Relaxed structures: Al0.4375Ga0.5625N/In0.25Al0.125Ga0.625N on GaN(0001)

Each layer is strained to the substrate's lattice, and an alloy is one quasirandom cell.

A superlattice of the two layers (Al15Ga26In7N48), relaxed in r2SCAN:
96
Lattice="6.364 0 0 -3.182 5.5114 0 0 0 31.324" pbc="T T T"
N -0.045 3.675 0.585
N 1.551 0.881 0.668
N 4.805 0.925 0.662
N 3.217 3.702 0.785
Al 0.002 1.851 1.232
Ga 3.175 1.821 1.279
Al -1.576 4.597 1.3
Ga 1.567 4.591 1.294
N 0.04 1.867 3.139
N 3.15 1.851 3.217
N -1.576 4.598 3.193
N 1.585 4.557 3.231
Al 1.59 0.921 3.777
Ga 4.782 0.928 3.794
Al -0.002 3.672 3.783
Al 3.192 3.675 3.772
N 1.626 0.939 5.668
N 4.743 0.94 5.735
N 3.187 3.635 5.662
N 0 3.672 5.66
Ga 0.01 1.839 6.314
Al 3.176 1.845 6.305
Ga -1.592 4.594 6.303
Ga 1.598 4.584 6.313
N 0.008 1.839 8.248
N 3.178 1.879 8.206
N -1.622 4.577 8.25
N 1.627 4.571 8.266
Ga 1.6 0.92 8.874
Ga 4.769 0.926 8.86
Ga -0.002 3.677 8.875
Al 3.189 3.67 8.851
N 3.228 3.692 10.737
N 1.565 0.899 10.829
N 4.81 0.943 10.813
N -0.032 3.656 10.822
Al 0.01 1.844 11.409
Ga 3.185 1.854 11.418
Al -1.592 4.586 11.399
Ga 1.606 4.582 11.393
N 0.044 1.866 13.296
N 1.604 4.54 13.331
N -1.591 4.582 13.291
N 3.153 1.872 13.368
Al 1.587 0.899 13.887
Ga 4.792 0.907 13.895
Al -0.001 3.684 13.901
Al 3.197 3.699 13.941
N 1.578 0.806 15.741
N 4.797 0.814 15.796
N 0 3.765 15.791
N 3.193 3.784 15.842
Ga -1.565 4.603 16.534
Ga 1.576 4.596 16.523
In 0.013 1.843 16.627
In 3.18 1.821 16.569
N -1.455 4.624 18.534
N 1.465 4.627 18.499
N 3.195 1.722 18.677
N -0.006 1.867 18.763
Al 0.022 3.694 19.248
Ga 1.602 0.905 19.3
Ga 4.767 0.88 19.329
In 3.173 3.701 19.285
N 0.138 3.66 21.15
N 1.596 1.009 21.235
N 4.773 0.862 21.317
N 3.059 3.64 21.394
Ga 0.009 1.858 21.892
Al 1.575 4.576 21.948
Ga 3.175 1.825 21.966
In -1.554 4.58 21.989
N 3.167 1.838 23.938
N -0.009 1.854 23.88
N 1.564 4.579 23.851
N -1.601 4.579 24.084
Ga 4.771 0.898 24.52
Ga 1.567 0.926 24.577
Ga 0.01 3.673 24.609
Ga 3.142 3.683 24.604
N 4.783 0.809 26.444
N 1.562 0.834 26.486
N 0.003 3.762 26.547
N 3.16 3.779 26.578
Ga -1.584 4.609 27.218
In -0.021 1.836 27.35
In 3.183 1.816 27.287
Ga 1.564 4.61 27.251
N -1.462 4.633 29.209
N 1.451 4.637 29.237
N 3.177 1.729 29.404
N -0.005 1.881 29.487
Ga 1.591 0.887 30.026
Ga 4.764 0.896 30.033
Al -0.012 3.71 29.974
In 3.182 3.719 29.988

A superlattice of the two layers (Al15Ga27In6N48), relaxed in r2SCAN:
96
Lattice="6.364 0 0 -3.182 5.5114 0 0 0 31.324" pbc="T T T"
N 3.133 1.85 0.635
N 0.031 1.867 0.61
N 1.565 4.553 0.59
N -1.599 4.597 0.828
Ga 4.763 0.919 1.227
Al 1.582 0.936 1.275
Al 0.004 3.671 1.269
Al 3.15 3.666 1.25
N 3.159 3.627 3.144
N 0.005 3.669 3.146
N 4.73 0.936 3.19
N 1.618 0.95 3.163
Ga -0.004 1.837 3.799
Al 3.169 1.843 3.795
Ga -1.604 4.59 3.764
Ga 1.587 4.587 3.808
N -0.003 1.838 5.737
N 3.175 1.877 5.699
N -1.63 4.572 5.726
N 1.619 4.571 5.761
Al 3.184 3.67 6.345
Ga 1.592 0.913 6.357
Ga 4.762 0.923 6.358
Ga -0.013 3.677 6.369
N 3.224 3.692 8.238
N 1.56 0.894 8.316
N 4.806 0.939 8.309
N -0.037 3.655 8.327
Al 0.008 1.837 8.903
Ga 3.179 1.847 8.906
Al -1.597 4.589 8.908
Ga 1.603 4.584 8.902
N 0.044 1.853 10.791
N -1.595 4.591 10.814
N 3.15 1.861 10.852
N 1.603 4.549 10.853
Al 1.588 0.914 11.414
Ga 4.787 0.924 11.418
Al -0.002 3.666 11.396
Al 3.194 3.675 11.443
N 1.62 0.934 13.309
N 3.193 3.634 13.344
N 0 3.661 13.277
N 4.757 0.94 13.355
Al 3.185 1.817 13.933
Ga 1.578 4.594 13.943
Ga 0.008 1.838 13.975
Ga -1.565 4.596 13.962
N 3.197 1.72 15.804
N 0 1.872 15.945
N -1.455 4.619 15.915
N 1.472 4.624 15.876
Ga 1.612 0.93 16.543
Ga 4.765 0.907 16.57
Al 0.026 3.674 16.554
In 3.176 3.654 16.583
N 0.142 3.646 18.449
N 1.607 1.031 18.491
N 4.774 0.876 18.578
N 3.069 3.639 18.689
Ga 0.014 1.854 19.181
Al 1.579 4.581 19.221
Ga 3.182 1.828 19.26
In -1.546 4.599 19.257
N 1.571 4.583 21.134
N 3.172 1.837 21.233
N 0.001 1.85 21.173
N -1.592 4.584 21.362
Ga 4.778 0.898 21.811
Ga 1.575 0.924 21.88
Ga 0.017 3.676 21.896
Ga 3.151 3.688 21.888
N 4.791 0.81 23.734
N 1.572 0.832 23.796
N 0.01 3.763 23.845
N 3.173 3.782 23.87
Ga -1.575 4.607 24.532
Ga 1.576 4.614 24.544
In 3.198 1.82 24.586
In -0.018 1.835 24.65
N -1.458 4.63 26.548
N 1.466 4.644 26.527
N 3.201 1.733 26.702
N -0.012 1.876 26.79
Ga 1.601 0.912 27.313
Al 0.02 3.706 27.272
In 3.173 3.713 27.316
Ga 4.768 0.89 27.369
N 0.139 3.671 29.186
N 1.594 1.017 29.252
N 4.776 0.869 29.36
N 3.063 3.653 29.434
Ga 0.014 1.864 29.932
Ga 3.172 1.83 29.991
In -1.55 4.597 30.033
Al 1.575 4.584 29.998
